Relaxed structures from a DFT study of Zr on Al's site at the inversion domain boundary of the type IDB* on (10-10) in AlN (P63mc)

They can include metastable forms and reference structures, such as a clean host or a free molecule. Learned potentials proposed many of the starting structures, and made any amorphous part.

A guest at one site (Al167N168Zr, charge +1), relaxed in r2SCAN:
336
Lattice="9.3213 0 0 0 9.9579 0 0 0 37.7299" pbc="T T T"
N 0.001 3.051 0.85
N 3.106 3.051 0.85
N 6.214 3.053 0.832
Al 3.108 4.951 0.838
Al 6.214 4.952 0.831
Al 9.32 4.951 0.838
Al 0 9.929 0.843
Al 3.107 9.929 0.843
Al 6.214 9.927 0.839
N 0 8.03 0.855
N 3.106 8.03 0.855
N 6.214 8.03 0.852
N 4.661 0.559 1.75
N 7.767 0.559 1.75
Al 1.553 2.461 1.729
Al 4.668 2.458 1.713
Al 7.76 2.458 1.713
N 1.553 5.538 1.747
N 4.663 5.543 1.741
N 7.765 5.543 1.741
Al 1.553 7.439 1.735
Al 4.662 7.441 1.735
Al 7.766 7.441 1.735
N 1.553 0.563 1.755
N 4.678 3.052 3.508
N 7.751 3.052 3.508
Al 1.553 4.954 3.528
Al 4.669 4.953 3.518
Al 7.759 4.953 3.518
N 1.553 8.033 3.543
N 4.664 8.03 3.545
N 7.764 8.03 3.545
Al 1.553 9.929 3.535
Al 4.667 9.927 3.533
Al 7.761 9.927 3.533
N 1.553 3.046 3.553
N 6.214 0.562 4.447
Al 3.143 2.446 4.368
Al 9.285 2.446 4.368
Al 6.214 2.459 4.415
N 6.214 5.533 4.444
N 3.111 5.552 4.42
N 9.317 5.552 4.42
Al 3.109 7.445 4.416
Al 6.214 7.433 4.431
Al 9.32 7.445 4.416
N 3.108 0.553 4.453
N 9.32 0.553 4.453
N 3.261 3.102 6.145
N 9.167 3.102 6.145
N 6.214 3.055 6.226
Al 6.214 4.946 6.24
Al 3.172 4.999 6.198
Al 9.256 4.999 6.198
N 0.008 8.003 6.243
N 3.098 8.003 6.243
N 6.214 8.034 6.236
Al 3.118 9.898 6.242
Al 6.214 9.916 6.237
Al 9.31 9.898 6.242
N 1.553 0.533 7.147
N 4.66 0.535 7.121
N 7.768 0.535 7.121
Al 4.715 2.449 7.112
Al 7.713 2.449 7.112
Zr 1.553 2.647 7.143
N 1.553 5.387 7.125
N 4.676 5.541 7.123
N 7.752 5.541 7.123
Al 1.553 7.404 7.114
Al 4.672 7.453 7.121
Al 7.756 7.453 7.121
Al 4.66 0.624 9.011
Al 7.768 0.624 9.011
N 4.652 2.552 8.993
N 7.776 2.552 8.993
Al 1.553 5.601 9.037
Al 4.666 5.622 9.01
Al 7.762 5.622 9.01
N 1.553 7.51 8.984
N 4.663 7.541 8.998
N 7.765 7.541 8.998
Al 1.553 0.593 9.064
N 1.553 2.534 9.175
N 3.113 0.035 9.887
N 9.314 0.035 9.887
N 6.214 0.053 9.876
Al 6.214 3.137 9.877
N 3.115 5.025 9.884
N 6.214 5.025 9.873
N 9.313 5.025 9.884
Al 3.111 8.101 9.877
Al 6.214 8.12 9.879
Al 9.316 8.101 9.877
Al 3.149 3.143 9.952
Al 9.279 3.142 9.952
Al 3.113 0.638 11.701
Al 6.214 0.645 11.687
Al 9.315 0.638 11.701
N 3.122 2.536 11.711
N 6.214 2.544 11.668
N 9.305 2.536 11.711
Al 3.11 5.627 11.697
Al 6.214 5.625 11.685
Al 9.318 5.627 11.697
N 0.001 7.521 11.668
N 3.106 7.521 11.668
N 6.214 7.521 11.665
N 4.665 0.048 12.571
N 7.763 0.048 12.571
N 1.553 0.051 12.569
Al 1.553 3.127 12.595
Al 4.673 3.132 12.599
Al 7.755 3.132 12.599
N 1.553 5.028 12.567
N 4.664 5.031 12.57
N 7.764 5.031 12.57
Al 1.553 8.108 12.578
Al 4.663 8.107 12.577
Al 7.765 8.107 12.577
Al 1.553 0.64 14.378
Al 4.663 0.639 14.378
Al 7.765 0.639 14.378
N 1.553 2.539 14.372
N 4.666 2.539 14.374
N 7.762 2.539 14.374
Al 1.553 5.62 14.376
Al 4.662 5.622 14.377
Al 7.766 5.622 14.377
N 1.553 7.519 14.36
N 4.66 7.519 14.36
N 7.767 7.519 14.36
N -0.001 0.05 15.258
N 3.107 0.05 15.258
N 6.214 0.049 15.261
Al 3.108 3.13 15.274
Al 6.214 3.131 15.281
Al 9.32 3.13 15.274
N 3.107 5.029 15.257
N 6.214 5.03 15.26
N 9.32 5.029 15.257
Al -0.001 8.109 15.267
Al 3.107 8.109 15.267
Al 6.214 8.108 15.268
N 0 7.519 17.05
N 3.107 7.519 17.05
Al -0.001 0.641 17.062
Al 3.107 0.641 17.062
Al 6.214 0.64 17.063
N -0.001 2.54 17.055
N 3.107 2.54 17.055
N 6.214 2.54 17.06
Al 0 5.62 17.061
Al 3.107 5.62 17.061
Al 6.214 5.621 17.063
N 6.214 7.519 17.051
N 1.553 0.051 17.946
N 4.66 0.051 17.947
N 7.768 0.051 17.947
N 1.553 5.03 17.946
N 4.66 5.03 17.947
N 7.768 5.03 17.947
Al 1.553 3.131 17.956
Al 4.66 3.131 17.959
Al 7.768 3.131 17.959
Al 1.553 8.11 17.954
Al 4.66 8.11 17.954
Al 7.768 8.11 17.954
Al 1.553 0.642 19.746
Al 4.66 0.642 19.747
Al 7.768 0.642 19.747
N 1.553 2.542 19.741
N 4.66 2.542 19.742
N 7.768 2.542 19.742
Al 1.553 5.621 19.746
Al 4.66 5.622 19.746
Al 7.768 5.622 19.746
N 1.553 7.521 19.739
N 4.66 7.521 19.739
N 7.767 7.521 19.739
N 0 0.053 20.634
N 3.106 0.053 20.634
N 6.214 0.053 20.634
Al 0 3.133 20.64
Al 3.106 3.133 20.64
Al 6.214 3.133 20.64
N 0 5.032 20.634
N 3.106 5.032 20.634
N 6.214 5.032 20.634
Al 0 8.112 20.639
Al 3.107 8.112 20.639
Al 6.214 8.112 20.639
Al 0 0.644 22.432
Al 3.107 0.644 22.432
Al 6.214 0.644 22.432
N 0 2.545 22.428
N 3.107 2.545 22.428
N 6.214 2.545 22.428
Al 0 5.623 22.432
Al 3.107 5.623 22.432
Al 6.214 5.623 22.432
N 0 7.524 22.427
N 3.107 7.524 22.427
N 6.214 7.524 22.427
N 1.553 0.057 23.321
N 4.66 0.057 23.321
N 7.767 0.057 23.321
Al 1.553 3.139 23.32
Al 4.66 3.139 23.32
Al 7.767 3.139 23.32
N 1.553 5.036 23.321
N 4.66 5.036 23.321
N 7.767 5.036 23.321
Al 1.553 8.118 23.319
Al 4.66 8.118 23.319
Al 7.767 8.118 23.319
Al 1.553 0.652 25.121
Al 4.66 0.652 25.121
Al 7.767 0.652 25.121
N 1.553 2.541 25.112
N 4.66 2.541 25.112
N 7.767 2.541 25.112
Al 1.553 5.631 25.121
Al 4.66 5.631 25.121
Al 7.767 5.631 25.121
N 1.553 7.52 25.112
N 4.66 7.52 25.112
N 7.767 7.52 25.112
N 0 0.07 25.982
N 3.107 0.07 25.982
N 6.214 0.07 25.982
Al 0 3.129 25.978
Al 3.107 3.129 25.978
Al 6.214 3.129 25.978
N 0 5.049 25.982
N 3.107 5.049 25.982
N 6.214 5.049 25.982
Al 0 8.108 25.978
Al 3.107 8.108 25.978
Al 6.214 8.108 25.978
N 0 3.035 27.858
N 3.107 3.035 27.858
N 6.214 3.035 27.858
Al 0 4.954 27.859
Al 3.107 4.954 27.859
Al 6.214 4.954 27.86
N 0 8.013 27.858
N 3.107 8.014 27.858
N 6.214 8.014 27.858
Al 0 9.933 27.86
Al 3.107 9.933 27.86
Al 6.214 9.933 27.86
N 1.553 0.563 28.728
N 4.66 0.563 28.728
N 7.767 0.563 28.728
Al 1.553 2.452 28.716
Al 4.66 2.452 28.716
Al 7.767 2.452 28.716
N 1.553 5.542 28.727
N 4.66 5.542 28.727
N 7.767 5.542 28.727
Al 1.553 7.431 28.716
Al 4.66 7.431 28.716
Al 7.767 7.431 28.716
N 1.553 3.047 30.518
N 4.66 3.047 30.518
N 7.768 3.047 30.518
Al 1.553 4.944 30.518
Al 4.66 4.944 30.518
Al 7.768 4.944 30.518
N 1.553 8.026 30.519
N 4.66 8.026 30.519
N 7.768 8.026 30.519
Al 1.553 9.922 30.518
Al 4.66 9.922 30.519
Al 7.768 9.922 30.519
N 0 0.559 31.412
N 3.107 0.559 31.412
N 6.214 0.559 31.413
Al 0 2.459 31.405
Al 3.107 2.459 31.405
Al 6.214 2.459 31.405
N 0 5.538 31.412
N 3.107 5.538 31.412
N 6.214 5.538 31.412
Al 0 7.438 31.406
Al 3.107 7.438 31.406
Al 6.214 7.438 31.406
N 0 3.05 33.204
N 3.106 3.05 33.204
N 6.214 3.05 33.205
Al 0 4.949 33.198
Al 3.107 4.949 33.198
Al 6.214 4.949 33.198
N 0 8.029 33.206
N 3.107 8.029 33.206
N 6.214 8.029 33.207
Al 0 9.927 33.199
Al 3.107 9.927 33.199
Al 6.214 9.927 33.199
N 1.553 0.561 34.101
N 4.66 0.561 34.1
N 7.768 0.561 34.1
Al 1.553 2.46 34.09
Al 4.659 2.46 34.089
Al 7.769 2.46 34.089
N 1.553 5.54 34.1
N 4.66 5.54 34.098
N 7.768 5.54 34.098
Al 1.553 7.439 34.093
Al 4.66 7.439 34.092
Al 7.768 7.439 34.092
N 1.553 3.051 35.892
N 4.658 3.051 35.889
N 7.77 3.051 35.889
Al 1.553 4.951 35.882
Al 4.66 4.951 35.881
Al 7.768 4.951 35.881
N 1.553 8.03 35.895
N 4.66 8.03 35.894
N 7.768 8.03 35.894
Al 1.553 9.929 35.885
Al 4.66 9.929 35.884
Al 7.768 9.929 35.884
N 0 0.561 36.791
N 3.107 0.561 36.791
N 6.214 0.561 36.788
Al 0.001 2.461 36.774
Al 3.106 2.461 36.774
Al 6.214 2.46 36.765
N 0 5.541 36.788
N 3.107 5.541 36.788
N 6.214 5.542 36.782
Al 0 7.44 36.779
Al 3.107 7.44 36.779
Al 6.214 7.44 36.776

A guest at one site (Al167N168Zr, charge +1), relaxed in r2SCAN:
336
Lattice="9.3213 0 0 0 9.9579 0 0 0 37.7299" pbc="T T T"
N 3.111 3.038 0.849
N 6.21 3.038 0.849
Al 0 4.935 0.843
Al 3.11 4.937 0.841
Al 6.211 4.937 0.841
Al 0 9.916 0.827
Al 3.117 9.913 0.824
Al 6.204 9.913 0.824
N 0 3.035 0.854
N 0 8.016 0.853
N 3.109 8.015 0.853
N 6.211 8.015 0.853
N 1.565 0.547 1.718
N 7.755 0.547 1.718
Al 1.56 2.447 1.726
Al 4.66 2.447 1.738
Al 7.761 2.447 1.726
Al 1.555 7.421 1.729
Al 4.66 7.422 1.739
Al 7.766 7.421 1.729
N 4.66 0.546 1.751
N 1.554 5.525 1.751
N 4.66 5.524 1.756
N 7.766 5.525 1.751
N 1.569 3.038 3.535
N 4.66 3.028 3.548
N 7.751 3.038 3.535
Al 1.568 4.932 3.531
Al 4.66 4.932 3.54
Al 7.753 4.932 3.531
N 1.55 8.008 3.545
N 4.66 8.016 3.548
N 7.771 8.008 3.545
Al 1.585 9.907 3.478
Al 4.66 9.914 3.534
Al 7.736 9.907 3.478
N 0 0.59 4.292
Al 3.11 2.442 4.436
Al 6.21 2.442 4.437
Al 0 2.494 4.383
N 0 5.48 4.446
N 3.108 5.524 4.449
N 6.212 5.524 4.449
Al 0 7.368 4.399
Al 3.11 7.418 4.431
Al 6.211 7.418 4.431
N 3.099 0.536 4.452
N 6.221 0.536 4.452
N 0 2.963 6.244
N 3.122 3.048 6.235
N 6.198 3.048 6.235
Al 3.123 4.931 6.245
Al 6.197 4.931 6.245
N 0 7.909 6.239
N 3.101 8.013 6.239
N 6.22 8.013 6.239
Zr 0 0.021 6.257
Al 0 4.901 6.251
Al 3.156 9.902 6.251
Al 6.164 9.902 6.251
N 4.66 0.537 7.134
Al 4.66 2.458 7.125
N 1.556 5.459 7.133
N 4.66 5.523 7.126
N 7.764 5.459 7.133
Al 1.582 7.367 7.125
Al 4.66 7.434 7.121
Al 7.739 7.367 7.125
N 1.686 0.595 7.204
N 7.635 0.595 7.204
Al 1.598 2.53 7.161
Al 7.722 2.531 7.161
Al 4.66 0.641 9.025
N 1.555 2.596 9.028
N 4.66 2.562 9.001
N 7.766 2.597 9.028
Al 1.556 5.603 9.031
Al 4.66 5.629 9.017
Al 7.765 5.603 9.031
N 1.555 7.529 8.987
N 7.765 7.529 8.987
N 4.66 7.551 8.993
Al 1.583 0.687 9.083
Al 7.738 0.687 9.083
N 0 0.066 9.864
N 3.117 0.057 9.903
N 6.204 0.057 9.903
Al 0 3.165 9.905
Al 3.121 3.159 9.896
Al 6.199 3.159 9.896
N 0 5.045 9.891
N 3.115 5.042 9.886
N 6.206 5.042 9.886
Al 0 8.119 9.864
Al 3.106 8.123 9.876
Al 6.214 8.123 9.876
Al 0 0.655 11.696
Al 3.114 0.658 11.706
Al 6.206 0.658 11.706
N 0 2.552 11.679
N 3.11 2.556 11.678
N 6.21 2.556 11.678
Al 0 5.645 11.694
Al 3.109 5.64 11.693
Al 6.212 5.64 11.693
N 0 7.542 11.66
N 3.107 7.535 11.667
N 6.214 7.535 11.667
N 1.553 0.065 12.568
N 4.66 0.062 12.582
N 7.767 0.065 12.568
Al 1.554 3.145 12.582
Al 4.66 3.146 12.587
Al 7.766 3.145 12.582
N 1.553 5.045 12.567
N 4.66 5.045 12.572
N 7.767 5.045 12.567
Al 1.554 8.123 12.574
Al 4.66 8.121 12.577
Al 7.767 8.123 12.574
Al 1.553 0.654 14.376
Al 4.66 0.654 14.382
Al 7.768 0.654 14.376
N 1.554 2.553 14.363
N 4.66 2.553 14.367
N 7.767 2.553 14.363
Al 1.553 5.633 14.373
Al 4.66 5.633 14.376
Al 7.767 5.633 14.373
N 1.553 7.532 14.357
N 4.66 7.531 14.36
N 7.768 7.532 14.357
N 0 0.062 15.257
N 3.105 0.062 15.259
N 6.215 0.062 15.259
Al 0 3.143 15.268
Al 3.106 3.143 15.269
Al 6.214 3.143 15.269
N 0 5.042 15.256
N 3.106 5.042 15.257
N 6.214 5.042 15.257
Al 0 8.121 15.264
Al 3.106 8.121 15.265
Al 6.214 8.121 15.265
N 0 7.53 17.048
N 3.106 7.53 17.049
N 6.214 7.53 17.049
Al 0 0.652 17.059
Al 3.106 0.652 17.06
Al 6.215 0.652 17.06
N 0 2.551 17.05
N 3.106 2.551 17.052
N 6.214 2.551 17.052
Al 0 5.631 17.058
Al 3.106 5.631 17.059
Al 6.214 5.631 17.059
N 1.553 0.061 17.945
N 4.66 0.061 17.945
N 7.768 0.061 17.945
N 1.553 5.04 17.944
N 4.66 5.04 17.944
N 7.768 5.04 17.944
Al 1.553 3.141 17.953
Al 4.66 3.141 17.953
Al 7.768 3.141 17.953
Al 1.553 8.12 17.951
Al 4.66 8.12 17.951
Al 7.768 8.12 17.951
Al 1.553 0.65 19.744
Al 4.66 0.65 19.744
Al 7.768 0.65 19.744
N 1.553 2.55 19.738
N 4.66 2.55 19.738
N 7.768 2.55 19.738
Al 1.553 5.63 19.743
Al 4.66 5.63 19.743
Al 7.767 5.63 19.743
N 1.553 7.529 19.737
N 4.66 7.529 19.737
N 7.767 7.529 19.737
N 0 0.06 20.632
N 3.107 0.06 20.632
N 6.214 0.06 20.632
Al 0 3.14 20.637
Al 3.107 3.14 20.637
Al 6.214 3.14 20.637
N 0 5.039 20.632
N 3.107 5.039 20.632
N 6.214 5.039 20.632
Al 0 8.119 20.636
Al 3.107 8.119 20.636
Al 6.214 8.119 20.636
Al 0 0.649 22.429
Al 3.107 0.649 22.429
Al 6.214 0.649 22.429
N 0 2.55 22.426
N 3.107 2.55 22.425
N 6.214 2.55 22.425
Al 0 5.628 22.429
Al 3.107 5.628 22.429
Al 6.214 5.628 22.429
N 0 7.529 22.425
N 3.107 7.529 22.425
N 6.214 7.529 22.425
N 1.553 0.061 23.319
N 4.66 0.061 23.319
N 7.767 0.061 23.319
Al 1.553 3.143 23.316
Al 4.66 3.143 23.316
Al 7.767 3.143 23.316
N 1.553 5.04 23.319
N 4.66 5.04 23.319
N 7.767 5.04 23.319
Al 1.553 8.122 23.316
Al 4.66 8.122 23.316
Al 7.767 8.122 23.316
Al 1.553 0.655 25.119
Al 4.66 0.655 25.119
Al 7.767 0.655 25.119
N 1.553 2.544 25.11
N 4.66 2.544 25.11
N 7.767 2.544 25.11
Al 1.553 5.634 25.119
Al 4.66 5.634 25.119
Al 7.767 5.634 25.119
N 1.553 7.523 25.11
N 4.66 7.523 25.11
N 7.767 7.523 25.11
N 0 0.072 25.98
N 3.107 0.072 25.98
N 6.214 0.072 25.98
Al 0 3.131 25.975
Al 3.107 3.131 25.975
Al 6.214 3.131 25.975
N 0 5.051 25.981
N 3.107 5.051 25.981
N 6.214 5.051 25.981
Al 0 8.109 25.975
Al 3.107 8.109 25.975
Al 6.214 8.109 25.975
N 0 3.034 27.856
N 3.107 3.034 27.856
N 6.214 3.034 27.856
Al 0 4.954 27.858
Al 3.107 4.954 27.858
Al 6.214 4.954 27.858
N 0 8.013 27.856
N 3.107 8.013 27.856
N 6.214 8.013 27.856
Al 0 9.933 27.857
Al 3.107 9.933 27.857
Al 6.214 9.933 27.857
N 1.553 0.561 28.726
N 4.66 0.561 28.726
N 7.768 0.561 28.726
Al 1.553 2.45 28.713
Al 4.66 2.45 28.713
Al 7.768 2.45 28.713
N 1.553 5.54 28.727
N 4.66 5.54 28.727
N 7.767 5.54 28.727
Al 1.553 7.429 28.713
Al 4.66 7.429 28.713
Al 7.767 7.429 28.713
N 1.553 3.043 30.517
N 4.66 3.043 30.517
N 7.768 3.043 30.517
Al 1.553 4.94 30.517
Al 4.66 4.94 30.517
Al 7.768 4.94 30.517
N 1.553 8.022 30.517
N 4.66 8.022 30.517
N 7.768 8.022 30.517
Al 1.553 9.919 30.515
Al 4.66 9.919 30.515
Al 7.768 9.919 30.515
N 0 0.554 31.411
N 3.106 0.554 31.409
N 6.214 0.554 31.409
Al 0 2.454 31.404
Al 3.107 2.454 31.403
Al 6.214 2.454 31.403
N 0 5.533 31.412
N 3.107 5.533 31.412
N 6.214 5.533 31.412
Al 0 7.433 31.404
Al 3.107 7.433 31.403
Al 6.214 7.433 31.403
N 0 3.042 33.205
N 3.106 3.042 33.204
N 6.214 3.042 33.204
Al 0 4.941 33.198
Al 3.106 4.941 33.197
Al 6.214 4.941 33.197
N 0 8.021 33.206
N 3.106 8.021 33.205
N 6.214 8.021 33.205
Al 0 9.92 33.195
Al 3.106 9.92 33.194
Al 6.214 9.92 33.194
N 1.554 0.552 34.097
N 4.66 0.553 34.093
N 7.767 0.552 34.097
Al 1.553 2.452 34.09
Al 4.66 2.452 34.087
Al 7.767 2.452 34.09
N 1.553 5.531 34.101
N 4.66 5.531 34.1
N 7.767 5.531 34.101
Al 1.553 7.43 34.09
Al 4.66 7.43 34.089
Al 7.767 7.43 34.09
N 1.554 3.04 35.894
N 4.66 3.041 35.89
N 7.767 3.04 35.894
Al 1.553 4.939 35.884
Al 4.66 4.939 35.882
Al 7.767 4.939 35.884
N 1.554 8.019 35.894
N 4.66 8.018 35.892
N 7.767 8.019 35.894
Al 1.554 9.918 35.878
Al 4.66 9.917 35.872
Al 7.766 9.918 35.878
N 0 0.55 36.781
N 3.111 0.55 36.779
N 6.21 0.55 36.779
Al 0 2.449 36.775
Al 3.109 2.45 36.773
Al 6.212 2.45 36.773
N 0 5.528 36.792
N 3.107 5.528 36.79
N 6.213 5.528 36.79
Al 0 7.427 36.776
Al 3.108 7.426 36.775
Al 6.213 7.426 36.775

A guest at one site (Al167N168Zr, charge +1), relaxed in r2SCAN:
336
Lattice="9.3213 0 0 0 9.9579 0 0 0 37.7299" pbc="T T T"
N 3.122 3.042 0.822
N 6.197 3.042 0.823
Al -0.001 4.941 0.838
Al 3.114 4.943 0.831
Al 6.206 4.943 0.831
Al -0.001 9.916 0.843
Al 3.113 9.916 0.839
Al 6.206 9.916 0.839
N -0.001 3.034 0.859
N -0.001 8.021 0.855
N 3.109 8.02 0.854
N 6.21 8.02 0.854
Al 1.586 2.442 1.683
Al 7.734 2.442 1.683
Al 4.66 2.451 1.73
N 1.556 5.535 1.735
N 7.764 5.535 1.735
Al 1.555 7.428 1.729
Al 4.66 7.428 1.746
Al 7.765 7.428 1.729
N 1.555 0.545 1.76
N 7.765 0.545 1.76
N 4.66 0.552 1.756
N 4.66 5.527 1.755
N 4.66 3.042 3.537
N 1.68 3.089 3.468
N 7.64 3.088 3.468
Al 4.66 4.945 3.545
Al 1.599 4.998 3.521
Al 7.721 4.998 3.521
N 4.66 8.022 3.549
Al 1.58 9.867 3.534
Al 4.66 9.916 3.543
Al 7.74 9.867 3.534
N 1.554 7.977 3.55
N 7.765 7.977 3.55
Al 3.156 2.439 4.446
Al 6.163 2.439 4.446
N -0.001 0.453 4.455
N 3.102 0.545 4.451
N 6.218 0.545 4.451
Zr -0.001 2.519 4.459
N -0.001 5.447 4.457
N 3.12 5.538 4.46
N 6.199 5.538 4.46
Al -0.001 7.4 4.452
Al 3.12 7.428 4.456
Al 6.2 7.428 4.456
N 3.099 3.045 6.24
N 6.221 3.045 6.24
N 3.109 8.032 6.247
N 6.211 8.032 6.247
Al 3.111 4.944 6.263
Al 6.209 4.944 6.263
Al -0.001 4.994 6.325
N -0.001 7.99 6.252
Al -0.001 9.871 6.304
Al 3.109 9.919 6.267
Al 6.211 9.919 6.267
N -0.001 3.103 6.421
N 1.55 0.546 7.13
N 7.77 0.546 7.13
N 4.66 0.552 7.122
Al 4.66 2.469 7.133
N 1.571 5.533 7.137
N 4.66 5.518 7.126
N 7.748 5.533 7.137
Al 1.568 7.444 7.139
Al 4.66 7.442 7.13
Al 7.752 7.444 7.139
Al 1.587 2.466 7.194
Al 7.732 2.466 7.194
Al 1.555 0.628 9.036
Al 4.66 0.642 9.019
Al 7.765 0.628 9.036
N 1.564 2.548 9.041
N 7.756 2.548 9.041
N 4.66 2.566 9.002
Al 1.558 5.628 9.03
Al 4.66 5.619 9.019
Al 7.762 5.628 9.03
N 1.554 7.548 9.007
N 4.66 7.539 9
N 7.765 7.548 9.007
N -0.001 0.05 9.884
N 3.112 0.052 9.881
N 6.208 0.052 9.881
Al -0.001 3.143 9.892
Al 3.115 3.145 9.898
Al 6.205 3.145 9.898
N -0.001 5.034 9.874
N 3.109 5.034 9.882
N 6.211 5.034 9.882
Al -0.001 8.121 9.886
Al 3.111 8.122 9.883
Al 6.209 8.122 9.883
Al -0.001 0.653 11.692
Al 3.109 0.652 11.69
Al 6.211 0.652 11.69
N 3.111 2.549 11.68
N 6.209 2.549 11.68
N -0.001 2.55 11.677
Al -0.001 5.63 11.688
Al 3.108 5.633 11.69
Al 6.212 5.633 11.69
N -0.001 7.526 11.671
N 3.107 7.529 11.67
N 6.212 7.529 11.67
N 1.553 0.059 12.566
N 4.66 0.058 12.569
N 7.766 0.059 12.566
Al 1.554 3.137 12.579
Al 4.66 3.138 12.585
Al 7.766 3.137 12.579
N 1.553 5.038 12.565
N 4.66 5.038 12.569
N 7.767 5.038 12.565
Al 1.553 8.116 12.575
Al 4.66 8.116 12.577
Al 7.766 8.116 12.575
Al 1.553 0.648 14.37
Al 4.66 0.648 14.372
Al 7.767 0.648 14.37
N 1.553 2.547 14.362
N 4.66 2.547 14.366
N 7.767 2.547 14.362
Al 1.553 5.627 14.37
Al 4.66 5.628 14.372
Al 7.767 5.628 14.37
N 1.553 7.526 14.359
N 4.66 7.526 14.361
N 7.767 7.526 14.359
N -0.001 0.057 15.254
N 3.106 0.057 15.255
N 6.214 0.057 15.255
Al -0.001 3.137 15.264
Al 3.106 3.137 15.266
Al 6.214 3.137 15.266
N -0.001 5.037 15.254
N 3.106 5.037 15.255
N 6.214 5.037 15.255
Al -0.001 8.116 15.262
Al 3.106 8.116 15.263
Al 6.214 8.116 15.263
N -0.001 2.547 17.049
N -0.001 7.526 17.047
N 3.106 7.526 17.048
N 6.214 7.526 17.048
Al -0.001 0.648 17.054
Al 3.106 0.648 17.055
Al 6.214 0.648 17.055
N 3.106 2.547 17.05
N 6.214 2.547 17.05
Al -0.001 5.627 17.054
Al 3.106 5.627 17.055
Al 6.214 5.627 17.055
N 1.552 0.057 17.943
N 4.66 0.057 17.943
N 7.767 0.057 17.943
Al 1.552 3.137 17.949
Al 4.66 3.137 17.949
Al 7.767 3.137 17.949
N 1.552 5.037 17.943
N 4.66 5.037 17.942
N 7.767 5.037 17.943
Al 1.553 8.116 17.948
Al 4.66 8.116 17.948
Al 7.767 8.116 17.948
Al 1.553 0.648 19.74
Al 4.66 0.648 19.74
Al 7.767 0.648 19.74
N 1.553 2.548 19.737
N 4.66 2.548 19.737
N 7.767 2.548 19.737
Al 1.553 5.627 19.74
Al 4.66 5.627 19.74
Al 7.767 5.627 19.74
N 1.553 7.527 19.736
N 4.66 7.527 19.736
N 7.767 7.527 19.736
N -0.001 0.059 20.63
N 3.106 0.059 20.63
N 6.213 0.059 20.63
Al -0.001 3.139 20.633
Al 3.106 3.139 20.633
Al 6.213 3.139 20.633
N -0.001 5.038 20.63
N 3.106 5.038 20.63
N 6.213 5.038 20.63
Al -0.001 8.118 20.633
Al 3.106 8.118 20.632
Al 6.213 8.118 20.632
Al -0.001 0.649 22.426
Al 3.106 0.649 22.425
Al 6.213 0.649 22.425
N -0.001 2.549 22.424
N 3.106 2.549 22.424
N 6.213 2.549 22.424
Al -0.001 5.628 22.425
Al 3.106 5.628 22.425
Al 6.213 5.628 22.425
N -0.001 7.528 22.424
N 3.106 7.528 22.424
N 6.213 7.528 22.424
N 1.553 0.061 23.318
N 4.66 0.061 23.318
N 7.767 0.061 23.318
Al 1.553 3.143 23.313
Al 4.66 3.143 23.313
Al 7.767 3.143 23.313
N 1.553 5.04 23.318
N 4.66 5.04 23.318
N 7.767 5.04 23.318
Al 1.553 8.122 23.313
Al 4.66 8.122 23.313
Al 7.767 8.122 23.313
Al 1.553 0.656 25.115
Al 4.66 0.656 25.115
Al 7.767 0.656 25.115
N 1.553 2.545 25.108
N 4.66 2.545 25.108
N 7.767 2.545 25.108
Al 1.553 5.635 25.115
Al 4.66 5.635 25.115
Al 7.767 5.635 25.115
N 1.553 7.524 25.108
N 4.66 7.524 25.108
N 7.767 7.524 25.108
N 3.106 0.073 25.979
N 6.213 0.073 25.979
N 9.32 0.073 25.979
Al 3.106 3.132 25.971
Al 6.213 3.132 25.971
Al 9.32 3.132 25.971
N 3.106 5.052 25.979
N 6.213 5.052 25.979
N 9.32 5.052 25.979
Al 3.106 8.111 25.972
Al 6.213 8.111 25.972
Al 9.32 8.111 25.972
N 3.106 3.036 27.854
N 6.213 3.036 27.854
N 9.32 3.036 27.853
Al 3.106 4.956 27.854
Al 6.213 4.956 27.854
Al 9.32 4.956 27.853
N 3.106 8.015 27.855
N 6.213 8.015 27.855
N 9.32 8.015 27.854
Al 3.106 9.935 27.854
Al 6.213 9.935 27.854
Al 9.32 9.935 27.854
N 1.552 0.563 28.725
N 4.66 0.563 28.725
N 7.767 0.563 28.725
Al 1.552 2.452 28.709
Al 4.66 2.452 28.709
Al 7.767 2.452 28.709
N 1.552 5.542 28.725
N 4.66 5.542 28.725
N 7.767 5.542 28.725
Al 1.552 7.431 28.71
Al 4.66 7.431 28.711
Al 7.767 7.431 28.71
N 1.552 3.046 30.514
N 4.66 3.045 30.515
N 7.767 3.046 30.514
Al 1.552 4.942 30.512
Al 4.66 4.942 30.513
Al 7.767 4.942 30.512
N 1.552 8.024 30.516
N 4.66 8.024 30.517
N 7.767 8.024 30.516
Al 1.552 9.921 30.513
Al 4.66 9.921 30.513
Al 7.767 9.921 30.513
N 3.106 0.556 31.41
N 6.214 0.556 31.41
N 9.32 0.556 31.411
Al 3.105 2.456 31.398
Al 6.214 2.456 31.398
Al 9.32 2.456 31.399
N 3.106 5.535 31.409
N 6.214 5.535 31.409
N 9.32 5.535 31.41
Al 3.106 7.436 31.401
Al 6.214 7.436 31.401
Al 9.32 7.436 31.401
N 3.104 3.045 33.2
N 6.215 3.045 33.2
N 9.32 3.045 33.202
Al 3.106 4.944 33.192
Al 6.214 4.944 33.192
Al 9.32 4.944 33.194
N 3.105 8.024 33.204
N 6.214 8.024 33.204
N 9.32 8.024 33.205
Al 3.105 9.922 33.194
Al 6.214 9.922 33.194
Al 9.32 9.922 33.195
N 1.552 0.555 34.101
N 4.66 0.554 34.097
N 7.767 0.555 34.101
Al 1.552 2.454 34.084
Al 4.66 2.454 34.076
Al 7.768 2.454 34.084
N 1.553 5.534 34.098
N 4.66 5.535 34.094
N 7.767 5.534 34.098
Al 1.553 7.433 34.089
Al 4.66 7.434 34.086
Al 7.767 7.433 34.089
N 1.552 3.043 35.89
N 4.66 3.045 35.875
N 7.767 3.043 35.89
Al 1.553 4.943 35.879
Al 4.66 4.944 35.873
Al 7.766 4.943 35.879
N 1.552 8.021 35.895
N 4.66 8.022 35.892
N 7.767 8.021 35.895
Al 1.552 9.92 35.882
Al 4.66 9.919 35.878
Al 7.767 9.92 35.882
N 3.107 0.551 36.789
N 6.213 0.551 36.789
N 9.32 0.553 36.794
Al -0.001 2.451 36.768
Al 3.113 2.45 36.755
Al 6.206 2.45 36.756
N 3.108 5.534 36.784
N 6.211 5.534 36.784
N 9.32 5.529 36.789
Al -0.001 7.43 36.776
Al 3.108 7.432 36.775
Al 6.212 7.432 36.775
